Relaxed structures from a DFT study of CH3 on Se's site in free-standing monolayer 2H-WSe2

They can include metastable forms and reference structures, such as a clean host or a free molecule. Learned potentials proposed many of the starting structures, and made any amorphous part.

A slab (CH3Se71W36, charge -1, net moment 2 μB), relaxed in r2SCAN+rVV10:
111
Lattice="19.7951 0 0 -9.8975 17.143 0 0 0 19" pbc="T T F"
Se -0.074 1.948 7.493
Se 3.307 1.882 7.633
Se 6.608 1.891 7.648
Se 16.472 1.923 7.646
Se -1.677 4.778 7.643
Se 1.639 4.769 7.612
Se -6.582 13.333 7.649
Se -4.864 16.142 7.562
Se -8.225 16.197 7.632
Se 8.238 16.197 7.612
Se 9.898 1.903 7.662
Se 13.187 1.907 7.659
Se 4.942 4.753 7.654
Se 8.242 4.758 7.664
Se 11.538 4.767 7.667
Se 14.83 4.772 7.655
Se -3.305 7.628 7.659
Se -0.001 7.624 7.651
Se 3.301 7.608 7.663
Se 6.596 7.617 7.669
Se 9.892 7.623 7.67
Se 13.188 7.625 7.667
Se -4.947 10.478 7.662
Se -1.638 10.471 7.657
Se 1.661 10.472 7.663
Se 4.956 10.472 7.667
Se 8.249 10.48 7.669
Se 11.548 10.484 7.664
Se -3.278 13.316 7.662
Se 0.018 13.324 7.659
Se 3.31 13.327 7.663
Se 6.61 13.338 7.663
Se 9.902 13.345 7.654
Se -1.624 16.182 7.661
Se 1.661 16.184 7.656
Se 4.945 16.19 7.651
W -0.055 0.107 9.249
H 1.57 0.997 9.202
W 1.53 2.852 9.248
W 13.198 0 9.32
W 16.506 0.003 9.296
W -1.622 2.846 9.28
W 4.956 2.843 9.301
W 8.243 2.848 9.322
W 11.544 2.858 9.326
W 14.831 2.872 9.318
W 0.001 5.704 9.296
W 3.27 5.685 9.311
W 6.59 5.704 9.324
W 9.887 5.714 9.33
W 13.191 5.718 9.328
W 16.476 5.721 9.318
W -4.951 8.575 9.326
W -1.648 8.571 9.32
W 1.653 8.562 9.321
W 4.945 8.566 9.33
W 8.246 8.573 9.332
W 11.542 8.582 9.33
W -6.593 11.438 9.322
W -3.284 11.413 9.323
W 0.008 11.42 9.324
W 3.31 11.423 9.328
W 6.601 11.435 9.33
W 9.902 11.442 9.324
W -8.233 14.289 9.301
W -4.926 14.305 9.31
W -1.628 14.274 9.321
W 1.661 14.284 9.324
W 4.96 14.289 9.32
W 8.259 14.327 9.311
W -6.421 17.04 9.284
W -3.304 17.115 9.31
W 0.022 17.138 9.323
C 0.041 1.881 10.495
Se 3.251 1.883 10.917
H -0.882 2.418 10.949
Se -8.253 16.245 10.919
Se 6.587 1.889 10.975
Se 9.894 1.901 10.986
Se 13.194 1.904 10.985
Se 16.494 1.905 10.953
Se 1.61 4.697 10.967
Se 4.926 4.736 10.972
Se -1.65 4.767 10.956
Se 8.236 4.752 10.988
Se 11.54 4.764 10.99
Se 14.84 4.766 10.99
Se -3.299 7.623 10.984
Se 0.001 7.602 10.974
Se 3.291 7.59 10.981
Se 6.593 7.61 10.99
Se 9.893 7.622 10.993
Se 13.192 7.625 10.99
Se -4.947 10.482 10.987
Se -1.639 10.468 10.99
Se 1.658 10.466 10.987
Se 4.954 10.473 10.993
Se 8.253 10.486 10.99
Se 11.55 10.493 10.988
Se -3.287 13.325 10.975
Se 0.015 13.326 10.988
Se 3.313 13.333 10.986
Se -6.59 13.353 10.975
Se 6.62 13.356 10.981
Se 9.909 13.366 10.972
Se -4.89 16.158 11.04
Se -1.635 16.185 10.975
Se 1.663 16.186 10.99
Se 4.965 16.2 10.974
Se 8.285 16.258 10.968
H 0.403 1.67 11.507

A slab (CH3Se71W36, charge -1), relaxed in HSE06:
111
Lattice="19.7233 0 0 -9.8616 17.0809 0 0 0 19" pbc="T T F"
Se -0.002 1.862 7.301
Se 16.42 1.892 7.317
Se -1.665 4.795 7.264
Se 14.774 4.752 7.336
Se -3.295 7.607 7.34
Se 0.009 7.597 7.346
Se 6.556 1.895 7.394
Se 9.85 1.898 7.379
Se 13.136 1.894 7.353
Se 1.641 4.664 7.424
Se 4.919 4.731 7.401
Se 8.201 4.739 7.392
Se 11.488 4.743 7.366
Se 3.281 7.562 7.391
Se 6.564 7.583 7.394
Se 9.848 7.59 7.377
Se 13.137 7.599 7.356
Se -4.932 10.444 7.359
Se -1.639 10.449 7.356
Se 1.653 10.441 7.375
Se 4.932 10.434 7.389
Se 8.211 10.439 7.388
Se 11.497 10.443 7.374
Se -6.571 13.291 7.376
Se -3.286 13.295 7.373
Se 0.007 13.292 7.373
Se 3.299 13.29 7.384
Se 6.588 13.3 7.399
Se 9.856 13.29 7.383
Se -4.938 16.146 7.391
Se -1.647 16.138 7.385
Se 1.648 16.133 7.376
Se 4.951 16.136 7.376
Se -8.229 16.154 7.437
Se 8.27 16.161 7.429
Se 3.206 1.925 7.483
W -1.603 2.912 8.862
W 9.866 0.002 9.04
W 13.158 0.006 9.028
W 16.45 0.022 9.03
W 11.506 2.845 9.028
W 14.787 2.856 8.989
W -3.287 5.695 8.983
W -0.049 5.692 8.989
W 9.856 5.692 9.038
W 13.143 5.699 9.011
W -4.933 8.541 9.013
W -1.644 8.543 9.004
W 1.636 8.537 9.031
W 8.213 8.539 9.046
W 11.501 8.54 9.029
W -6.569 11.384 9.029
W -3.286 11.387 9.022
W 0.001 11.39 9.027
W 3.289 11.39 9.043
W 9.86 11.39 9.044
W -4.925 14.238 9.042
W -1.638 14.233 9.036
W 1.648 14.236 9.038
W 4.936 14.247 9.048
W 11.507 14.208 9.047
W 0.054 0.106 9.13
W 1.44 2.758 9.132
W 8.211 2.838 9.051
W 4.943 2.855 9.073
W 3.292 5.674 9.065
W 6.562 5.687 9.058
W 4.919 8.534 9.05
W 6.573 11.39 9.051
W 8.239 14.238 9.063
W -6.564 17.059 9.081
W -3.29 17.079 9.056
Se 16.512 1.963 10.613
Se -1.638 4.696 10.647
Se 3.26 1.903 10.716
Se 6.581 1.889 10.728
Se 9.872 1.898 10.7
Se 13.173 1.91 10.68
Se 4.925 4.742 10.735
Se 8.22 4.742 10.708
Se 11.514 4.745 10.685
Se 14.8 4.747 10.652
Se 1.579 4.753 10.707
Se -3.282 7.576 10.661
Se -0.021 7.575 10.667
Se 3.265 7.586 10.707
Se 6.568 7.592 10.711
Se 9.864 7.59 10.698
Se 13.154 7.588 10.679
Se -4.924 10.428 10.682
Se -1.645 10.428 10.678
Se 1.636 10.435 10.693
Se 4.926 10.437 10.708
Se 8.218 10.437 10.706
Se 11.511 10.433 10.692
Se -6.56 13.267 10.7
Se -3.28 13.276 10.693
Se 0.004 13.282 10.695
Se 3.29 13.291 10.704
Se 6.577 13.295 10.711
Se 9.868 13.275 10.72
Se -8.186 16.074 10.719
Se -4.914 16.118 10.728
Se -1.633 16.127 10.702
Se 1.657 16.138 10.695
Se 4.947 16.159 10.696
Se 8.228 16.16 10.712
C 0.262 1.487 10.907
H 0.552 2.574 10.925
H -0.761 1.631 11.249
H 0.853 1.074 11.736

A slab (CH3Se71W36, charge -1), relaxed in HSE06:
111
Lattice="19.7233 0 0 -9.8616 17.0809 0 0 0 19" pbc="T T F"
Se 0.001 1.822 7.13
Se -1.654 4.727 7.134
Se 1.654 4.729 7.131
Se 0 7.608 7.144
Se 3.248 1.908 7.209
Se 6.57 1.896 7.18
Se 9.862 1.901 7.188
Se 13.154 1.896 7.181
Se 16.477 1.908 7.211
Se 4.931 4.745 7.176
Se 8.217 4.744 7.188
Se 11.507 4.744 7.188
Se 14.794 4.745 7.177
Se -3.29 7.584 7.173
Se 3.29 7.584 7.172
Se 6.575 7.594 7.183
Se 9.862 7.593 7.188
Se 13.149 7.594 7.184
Se -4.933 10.441 7.185
Se -1.647 10.449 7.172
Se 1.648 10.449 7.172
Se 4.933 10.441 7.184
Se 8.22 10.443 7.196
Se 11.504 10.443 7.196
Se -6.581 13.298 7.205
Se -3.294 13.297 7.19
Se 0 13.296 7.181
Se 3.295 13.297 7.19
Se 6.581 13.298 7.205
Se 9.862 13.291 7.203
Se -4.952 16.145 7.2
Se -1.649 16.139 7.19
Se 1.649 16.139 7.19
Se 4.952 16.145 7.201
Se -8.261 16.165 7.276
Se 8.261 16.165 7.276
W 9.862 0.005 8.848
W 8.212 2.844 8.847
W 11.512 2.844 8.848
W -1.492 2.888 8.786
W 1.495 2.889 8.783
W 4.935 2.861 8.833
W 14.789 2.861 8.835
W -3.272 5.68 8.831
W 0.001 5.696 8.786
W 3.273 5.68 8.83
W 6.568 5.697 8.842
W 9.862 5.694 8.848
W 13.156 5.697 8.843
W -4.924 8.537 8.841
W -1.641 8.541 8.821
W 1.641 8.541 8.821
W 4.925 8.537 8.84
W 8.217 8.539 8.849
W 11.507 8.539 8.85
W -3.287 11.39 8.842
W 0 11.392 8.834
W 3.287 11.39 8.842
W -1.643 14.238 8.847
W 1.643 14.238 8.847
W 3.283 0.005 8.879
W 6.568 0.006 8.852
W 13.156 0.005 8.853
W 16.44 0.005 8.88
W -6.569 11.386 8.854
W 6.569 11.386 8.854
W 9.862 11.389 8.861
W -4.929 14.245 8.86
W 4.93 14.245 8.86
W 8.226 14.216 8.879
W 11.497 14.216 8.88
W 0 0.102 9.011
Se 6.561 1.905 10.51
Se 9.862 1.902 10.507
Se 13.163 1.905 10.511
Se 3.222 1.957 10.457
Se 16.503 1.956 10.458
Se -1.574 4.72 10.492
Se 1.575 4.719 10.491
Se 4.917 4.747 10.498
Se 8.212 4.746 10.504
Se 11.511 4.746 10.505
Se 14.807 4.747 10.499
Se -3.268 7.577 10.49
Se 0.001 7.579 10.468
Se 3.269 7.577 10.489
Se 6.566 7.59 10.505
Se 9.862 7.589 10.509
Se 13.158 7.591 10.506
Se -4.92 10.431 10.506
Se -1.639 10.431 10.491
Se 1.639 10.431 10.491
Se 4.921 10.431 10.506
Se 8.213 10.433 10.513
Se 11.51 10.433 10.514
Se -6.562 13.276 10.523
Se -3.282 13.285 10.509
Se 0 13.283 10.503
Se 3.282 13.285 10.509
Se 6.562 13.276 10.522
Se 9.862 13.27 10.543
Se -8.184 16.1 10.546
Se -4.925 16.143 10.528
Se -1.644 16.136 10.507
Se 1.644 16.136 10.508
Se 4.925 16.143 10.529
Se 8.184 16.1 10.545
C 0 1.223 11.021
H -0.847 1.896 11.149
H 0.857 1.883 11.149
H -0.006 0.528 11.87

A slab (CH3Se71W36, charge -2, net moment 1 μB), relaxed in r2SCAN+rVV10:
111
Lattice="19.7951 0 0 -9.8975 17.143 0 0 0 19" pbc="T T F"
Se -0.029 1.908 7.189
Se 13.182 1.897 7.35
Se 16.464 1.892 7.287
Se -1.659 4.804 7.266
Se 14.835 4.769 7.331
Se -3.299 7.632 7.344
Se 6.578 1.899 7.39
Se 9.884 1.903 7.38
Se 4.952 4.759 7.399
Se 8.239 4.758 7.392
Se 11.537 4.759 7.365
Se 0.017 7.611 7.354
Se 3.298 7.61 7.376
Se 6.592 7.62 7.394
Se 9.89 7.619 7.38
Se 13.192 7.625 7.36
Se -4.949 10.483 7.37
Se -1.644 10.482 7.364
Se 1.656 10.476 7.381
Se 4.951 10.477 7.39
Se 8.241 10.477 7.392
Se 11.544 10.48 7.384
Se -6.591 13.343 7.373
Se -3.304 13.345 7.385
Se 0.001 13.338 7.376
Se 3.307 13.336 7.386
Se 6.605 13.343 7.384
Se 9.892 13.328 7.391
Se -4.98 16.214 7.403
Se -1.663 16.196 7.391
Se 1.65 16.188 7.374
Se 4.971 16.186 7.368
Se 3.222 1.947 7.487
Se 1.672 4.662 7.451
Se -8.298 16.219 7.474
Se 8.338 16.219 7.453
W -1.627 2.875 8.842
W 9.901 0 9.043
W 13.208 0 9.026
W 16.507 0.032 9.015
W 11.551 2.853 9.029
W 14.847 2.862 8.986
W -3.294 5.71 8.984
W -0.032 5.697 8.998
W 9.901 5.713 9.042
W 13.198 5.714 9.015
W -4.943 8.567 9.022
W -1.643 8.566 9.015
W 1.65 8.563 9.039
W 11.55 8.566 9.037
W -6.589 11.436 9.041
W -3.295 11.425 9.034
W 0 11.431 9.037
W 3.3 11.431 9.049
W -1.646 14.285 9.045
W 1.65 14.286 9.042
W 4.958 14.293 9.048
W 3.295 -0.001 9.097
W 6.586 0.003 9.064
W 0.064 0.295 9.143
W 1.392 2.68 9.128
W 8.237 2.845 9.054
W 4.981 2.88 9.077
W 3.336 5.735 9.062
W 6.596 5.716 9.06
W 4.934 8.573 9.054
W 8.247 8.571 9.052
W 6.591 11.44 9.056
W 9.895 11.426 9.053
W 8.252 14.244 9.069
W 11.552 14.222 9.06
W -4.954 14.292 9.055
Se 16.567 1.952 10.619
Se -1.638 4.682 10.632
Se 3.28 1.932 10.735
Se 6.603 1.898 10.742
Se 9.908 1.905 10.704
Se 13.224 1.911 10.679
Se 1.625 4.734 10.682
Se 4.955 4.773 10.737
Se 8.257 4.761 10.713
Se 11.562 4.758 10.691
Se 14.862 4.757 10.656
Se -3.286 7.594 10.672
Se -0.011 7.586 10.679
Se 3.285 7.626 10.728
Se 6.596 7.626 10.717
Se 9.904 7.616 10.707
Se 13.209 7.61 10.688
Se -4.94 10.464 10.694
Se -1.647 10.461 10.691
Se 1.643 10.471 10.703
Se 4.944 10.479 10.717
Se 8.244 10.474 10.716
Se 11.556 10.467 10.704
Se -6.582 13.318 10.729
Se -3.295 13.327 10.704
Se 0.003 13.331 10.707
Se 3.301 13.342 10.709
Se 6.589 13.341 10.734
Se 9.898 13.314 10.732
Se -8.257 16.137 10.716
Se -4.95 16.188 10.742
Se -1.644 16.188 10.71
Se 1.665 16.197 10.699
Se 4.977 16.219 10.692
Se 8.289 16.232 10.684
C 0.258 1.564 11.021
H 0.476 2.655 11.061
H -0.777 1.584 11.362
H 0.885 1.134 11.811

A slab (CH3Se71W36, charge -2, net moment 1 μB), relaxed in r2SCAN+rVV10:
111
Lattice="19.7951 0 0 -9.8975 17.143 0 0 0 19" pbc="T T F"
Se 0.001 1.922 7.151
Se -1.668 4.763 7.239
Se 1.67 4.764 7.238
Se 3.315 1.895 7.268
Se 6.599 1.897 7.318
Se 9.899 1.9 7.325
Se 13.198 1.898 7.319
Se 16.483 1.896 7.27
Se 4.957 4.762 7.298
Se 8.252 4.757 7.319
Se 11.546 4.757 7.32
Se 14.84 4.761 7.299
Se -3.302 7.628 7.293
Se 0.001 7.62 7.283
Se 3.304 7.628 7.293
Se 6.6 7.622 7.318
Se 9.899 7.62 7.325
Se 13.197 7.622 7.318
Se -4.951 10.484 7.324
Se -1.65 10.485 7.311
Se 1.652 10.485 7.311
Se 4.953 10.484 7.323
Se 8.246 10.48 7.337
Se 11.551 10.48 7.337
Se -6.603 13.349 7.326
Se -3.306 13.342 7.333
Se 0.001 13.34 7.322
Se 3.308 13.342 7.333
Se 6.604 13.349 7.326
Se 9.899 13.323 7.338
Se -4.981 16.194 7.334
Se -1.656 16.191 7.327
Se 1.658 16.191 7.328
Se 4.983 16.194 7.334
Se -8.363 16.248 7.462
Se 8.364 16.248 7.462
W -1.618 2.811 8.852
W 1.622 2.811 8.85
W -3.295 5.715 8.941
W 0.001 5.683 8.91
W 3.297 5.715 8.94
W 3.293 0.036 9
W 9.899 -0.002 8.989
W 16.503 0.036 9.001
W 4.938 2.86 8.962
W 8.245 2.853 8.985
W 11.552 2.853 8.985
W 14.86 2.86 8.964
W 6.596 5.712 8.974
W 9.899 5.711 8.985
W 13.201 5.712 8.975
W -4.938 8.568 8.977
W -1.646 8.565 8.958
W 1.648 8.565 8.958
W 4.94 8.568 8.976
W 8.245 8.566 8.989
W 11.552 8.566 8.989
W -6.587 11.441 8.996
W -3.295 11.426 8.985
W 0.001 11.429 8.978
W 3.297 11.426 8.985
W 6.589 11.441 8.996
W 9.898 11.427 9.003
W 8.256 14.217 9.02
W 11.541 14.218 9.02
W -4.958 14.292 9
W -1.647 14.287 8.99
W 1.649 14.287 8.99
W 4.959 14.292 9
W -3.311 17.14 8.989
W 3.313 17.14 8.989
W 0.001 0.435 9.185
Se 3.235 1.942 10.625
Se 6.577 1.91 10.642
Se 9.898 1.905 10.649
Se 13.22 1.91 10.643
Se 16.563 1.941 10.626
Se -1.618 4.685 10.563
Se 1.62 4.684 10.563
Se 4.929 4.764 10.622
Se 8.242 4.76 10.645
Se 11.555 4.76 10.645
Se 14.868 4.764 10.623
Se -3.279 7.599 10.627
Se 0.001 7.573 10.599
Se 3.281 7.598 10.626
Se 6.587 7.612 10.643
Se 13.21 7.612 10.643
Se -4.939 10.467 10.649
Se -1.643 10.46 10.637
Se 1.645 10.46 10.637
Se 4.941 10.467 10.648
Se -8.275 16.189 10.645
Se 8.277 16.188 10.644
Se 9.898 7.614 10.651
Se 8.24 10.467 10.656
Se 11.557 10.467 10.656
Se -6.584 13.329 10.685
Se -3.297 13.332 10.652
Se 0.001 13.328 10.651
Se 3.298 13.332 10.652
Se 6.586 13.329 10.685
Se 9.898 13.308 10.691
Se -4.968 16.208 10.66
Se -1.655 16.193 10.651
Se 1.657 16.193 10.652
Se 4.969 16.207 10.661
C 0.001 1.46 11.26
H -0.013 2.548 11.289
H 18.932 1.131 11.849
H 0.884 1.157 11.835

A slab (CH3Se71W36, charge -2, net moment 1 μB), relaxed in r2SCAN+rVV10:
111
Lattice="19.7951 0 0 -9.8975 17.143 0 0 0 19" pbc="T T F"
Se 3.379 1.877 7.449
Se 0.033 1.958 7.594
Se 6.589 1.918 7.746
Se 9.905 1.893 7.7
Se 13.193 1.905 7.702
Se 16.478 1.905 7.65
Se 1.655 4.694 7.719
Se 4.961 4.74 7.696
Se -1.726 4.801 7.653
Se 8.255 4.76 7.705
Se 11.538 4.76 7.714
Se 14.817 4.771 7.705
Se -3.318 7.639 7.712
Se -0.005 7.61 7.682
Se 3.296 7.596 7.695
Se 6.594 7.61 7.707
Se 9.894 7.623 7.716
Se 13.185 7.629 7.713
Se -4.951 10.486 7.718
Se -1.648 10.471 7.713
Se 1.652 10.461 7.712
Se 4.951 10.47 7.709
Se 8.251 10.48 7.714
Se 11.546 10.484 7.716
Se -6.597 13.336 7.703
Se -3.284 13.326 7.699
Se 0.006 13.327 7.71
Se 3.304 13.327 7.701
Se 6.607 13.342 7.7
Se 9.906 13.351 7.698
Se -8.224 16.205 7.678
Se -4.958 16.188 7.73
Se -1.644 16.185 7.705
Se 1.653 16.184 7.708
Se 4.956 16.19 7.694
Se 8.28 16.219 7.678
W 16.513 0.024 9.335
W 0.032 0.107 9.31
W 3.286 0.163 9.338
W 1.905 2.603 9.303
W 18.126 2.852 9.313
H -0.137 3.877 9.316
W -0.053 5.721 9.348
W 13.205 0 9.362
W 4.794 2.793 9.361
W 11.544 2.846 9.373
W 8.291 2.868 9.375
W 14.855 2.853 9.355
W 3.321 5.695 9.35
W 6.617 5.706 9.37
W 9.892 5.715 9.377
W 13.18 5.724 9.375
W 16.462 5.727 9.364
W 1.638 8.54 9.364
W -1.643 8.561 9.371
W 4.941 8.557 9.367
W 8.237 8.568 9.375
W 11.542 8.577 9.38
W 14.831 8.581 9.38
W -6.601 11.442 9.378
W -3.289 11.435 9.377
W 0.002 11.421 9.373
W 3.303 11.428 9.369
W 6.599 11.437 9.368
W 9.899 11.452 9.372
W -4.935 14.246 9.369
W -8.239 14.294 9.36
W -1.646 14.28 9.373
W 1.662 14.277 9.37
W 4.953 14.287 9.361
W 8.263 14.311 9.352
W -3.286 17.129 9.368
W 0.005 17.139 9.373
C -0.135 1.882 10.529
H 0.655 2.633 10.846
Se 6.574 1.919 10.991
Se 9.907 1.892 11.048
Se 13.211 1.902 11.025
Se 16.526 1.906 11.016
Se -1.698 4.743 11.038
Se 1.651 4.68 10.958
Se 4.946 4.735 11.022
Se 8.248 4.76 11.044
Se 11.541 4.756 11.038
Se 14.829 4.756 11.026
Se -3.307 7.625 11.034
Se -0.002 7.591 11.041
Se 3.292 7.584 11.026
Se 6.587 7.609 11.035
Se 9.89 7.623 11.04
Se 13.186 7.624 11.045
Se -4.95 10.488 11.04
Se -1.644 10.466 11.036
Se 1.655 10.455 11.026
Se 4.95 10.47 11.028
Se 8.247 10.486 11.03
Se 11.541 10.491 11.038
Se -3.288 13.333 11.049
Se 0.009 13.328 11.034
Se 3.312 13.332 11.032
Se -6.605 13.353 11.037
Se 6.614 13.356 11.022
Se 9.901 13.37 11.026
Se -4.981 16.201 10.987
Se -1.648 16.188 11.039
Se 1.662 16.186 11.029
Se 4.978 16.202 11.012
Se -8.259 16.257 11.002
Se 8.303 16.256 10.986
Se 3.325 1.862 11.23
H -0.412 1.603 11.551

A slab (CH3Se71W36, charge -2, net moment 3 μB), relaxed in r2SCAN+rVV10:
111
Lattice="19.7951 0 0 -9.8975 17.143 0 0 0 19" pbc="T T F"
Se -0.051 1.797 7.445
Se 6.608 1.911 7.642
Se 16.475 1.887 7.593
Se -1.616 4.778 7.647
Se 14.867 4.769 7.647
Se 3.295 7.642 7.641
Se 0.009 7.707 7.57
Se 3.29 13.341 7.65
Se 6.588 13.317 7.641
Se 9.902 13.319 7.643
Se 8.217 16.145 7.603
Se -8.229 16.169 7.62
Se -4.949 16.203 7.648
Se 4.931 16.179 7.635
Se 3.291 1.942 7.656
Se 9.897 1.916 7.66
Se 13.201 1.913 7.653
Se 1.657 4.737 7.692
Se 4.958 4.776 7.66
Se 8.257 4.773 7.662
Se 11.559 4.767 7.666
Se -3.278 7.627 7.66
Se 6.6 7.626 7.664
Se 9.908 7.621 7.666
Se 13.213 7.622 7.666
Se -4.941 10.478 7.668
Se -1.652 10.501 7.665
Se 1.653 10.498 7.668
Se 4.946 10.478 7.657
Se 8.251 10.473 7.662
Se 11.557 10.475 7.664
Se -6.591 13.335 7.661
Se -3.299 13.348 7.657
Se -0.002 13.35 7.656
Se -1.653 16.203 7.664
Se 1.642 16.201 7.654
W 19.766 0.009 9.238
W 18.191 2.726 9.245
H -0.038 3.671 9.245
W 3.289 0.007 9.295
W 6.589 0.019 9.32
W 9.899 0.013 9.322
W 13.196 0.003 9.309
W 1.465 2.669 9.279
W 4.992 2.873 9.316
W 8.244 2.863 9.324
W 11.553 2.855 9.321
W 14.877 2.856 9.299
W -3.285 5.714 9.31
W 6.607 5.723 9.325
W 9.907 5.719 9.327
W 13.22 5.714 9.322
W 3.338 5.767 9.315
W 0.005 5.925 9.3
W -4.928 8.569 9.327
W -1.61 8.585 9.319
W 1.63 8.575 9.319
W 4.937 8.58 9.323
W 8.253 8.57 9.326
W 11.56 8.573 9.328
W -6.594 11.435 9.327
W 3.308 11.45 9.321
W 6.594 11.429 9.318
W 9.903 11.43 9.319
W -3.3 11.451 9.327
W -0.002 11.455 9.324
W -4.945 14.304 9.319
W -1.651 14.293 9.324
W 1.648 14.3 9.319
W 4.947 14.28 9.307
W 8.242 14.27 9.295
W 11.538 14.288 9.306
W 6.593 17.136 9.274
C -0.196 1.697 10.53
Se 3.27 1.924 10.946
H 0.72 2.299 10.946
Se -1.596 4.705 10.928
Se 1.635 4.728 10.907
Se -8.29 16.232 10.944
Se 8.253 16.193 10.931
Se 6.601 1.909 10.999
Se 9.901 1.914 10.986
Se 13.223 1.91 10.968
Se 16.538 1.889 10.952
Se 4.95 4.771 10.98
Se 8.255 4.77 10.99
Se 11.565 4.762 10.982
Se 14.881 4.753 10.974
Se -3.269 7.61 10.98
Se 3.29 7.637 10.999
Se 6.597 7.627 10.986
Se 9.906 7.622 10.989
Se 13.215 7.616 10.987
Se -4.941 10.479 10.987
Se -1.649 10.496 10.983
Se 1.655 10.495 10.976
Se 4.948 10.483 10.985
Se 8.25 10.481 10.982
Se 11.552 10.481 10.987
Se 3.301 13.35 10.983
Se 6.599 13.338 10.973
Se 9.893 13.341 10.972
Se -6.604 13.354 10.977
Se -3.304 13.353 10.99
Se 0.001 13.352 10.989
Se -4.971 16.213 10.974
Se -1.655 16.206 10.98
Se 1.654 16.204 10.981
Se 4.961 16.194 10.958
Se 0.008 7.687 11.057
H -0.532 1.49 11.555

A slab (CH3Se71W36, net moment 1 μB), relaxed in r2SCAN+rVV10:
111
Lattice="19.7951 0 0 -9.8975 17.143 0 0 0 19" pbc="T T F"
Se -0.003 1.898 6.226
Se 3.302 1.894 6.393
Se 6.596 1.9 6.44
Se 13.187 1.898 6.436
Se 16.481 1.898 6.382
Se -1.658 4.764 6.383
Se 1.651 4.773 6.377
Se 4.953 4.757 6.429
Se 14.839 4.757 6.433
Se -3.306 7.618 6.434
Se -0.003 7.627 6.42
Se 3.297 7.614 6.44
Se -1.656 10.473 6.446
Se 1.647 10.476 6.444
Se -6.603 13.325 6.44
Se -3.302 13.327 6.449
Se -0.003 13.327 6.45
Se 3.291 13.323 6.444
Se 6.594 13.325 6.44
Se 9.896 13.32 6.43
Se -8.245 16.181 6.393
Se -4.937 16.175 6.417
Se -1.652 16.183 6.449
Se 1.642 16.185 6.447
Se 4.934 16.178 6.421
Se 8.232 16.171 6.377
Se 9.895 1.899 6.453
Se 8.245 4.755 6.456
Se 11.541 4.757 6.454
Se 6.596 7.616 6.453
Se 9.895 7.612 6.46
Se 13.191 7.613 6.454
Se -4.953 10.469 6.453
Se 4.947 10.469 6.452
Se 8.242 10.467 6.453
Se 11.544 10.47 6.456
W -0.022 0.082 7.998
W -1.574 2.804 7.995
W 1.56 2.822 7.999
W 8.24 2.846 8.116
W 14.86 2.841 8.082
W 4.924 2.851 8.085
W 11.551 2.85 8.116
W -3.287 5.699 8.081
W 0 5.696 8.053
W 3.285 5.686 8.082
W 6.588 5.708 8.113
W 9.893 5.705 8.123
W 13.199 5.704 8.112
W -1.652 8.558 8.1
W 1.642 8.566 8.1
W 4.94 8.561 8.115
W 8.245 8.565 8.123
W 11.545 8.567 8.123
W 14.847 8.56 8.115
W -6.6 11.428 8.116
W -3.303 11.424 8.115
W -0.004 11.42 8.113
W 3.296 11.422 8.114
W 6.596 11.429 8.115
W 9.89 11.429 8.113
W -4.959 14.288 8.103
W -1.652 14.279 8.114
W 1.648 14.281 8.113
W 4.943 14.283 8.101
W 8.257 14.3 8.082
W 11.534 14.297 8.085
W -6.594 17.133 8.062
W -3.313 17.138 8.104
W -0.005 17.136 8.116
W 3.302 17.139 8.101
W 6.608 17.141 8.054
C 0.008 1.892 9.098
Se 3.201 1.904 9.707
Se 16.585 1.904 9.709
Se -1.612 4.674 9.706
Se 1.606 4.682 9.716
Se -0.003 7.579 9.749
Se 4.975 16.201 9.75
Se -8.304 16.264 9.707
Se 8.288 16.256 9.717
Se 6.564 1.901 9.767
Se 9.896 1.898 9.781
Se 13.222 1.898 9.767
Se 4.922 4.742 9.761
Se 14.871 4.74 9.754
Se 8.234 4.751 9.782
Se 11.552 4.753 9.783
Se -3.288 7.589 9.767
Se 3.279 7.586 9.762
Se 6.587 7.61 9.783
Se 9.895 7.612 9.788
Se 13.2 7.607 9.783
Se -4.951 10.469 9.781
Se -1.653 10.459 9.774
Se 1.645 10.463 9.776
Se 4.945 10.47 9.779
Se 8.243 10.478 9.783
Se 11.542 10.481 9.782
Se -3.311 13.334 9.775
Se -0.002 13.326 9.779
Se 3.301 13.332 9.776
Se -6.619 13.352 9.767
Se 6.61 13.355 9.762
Se 9.894 13.354 9.761
Se -4.975 16.197 9.762
Se -1.663 16.188 9.776
Se 1.655 16.189 9.775
H 0.007 1.891 10.188
H -0.803 2.984 12.328
H -0.55 2.446 12.774
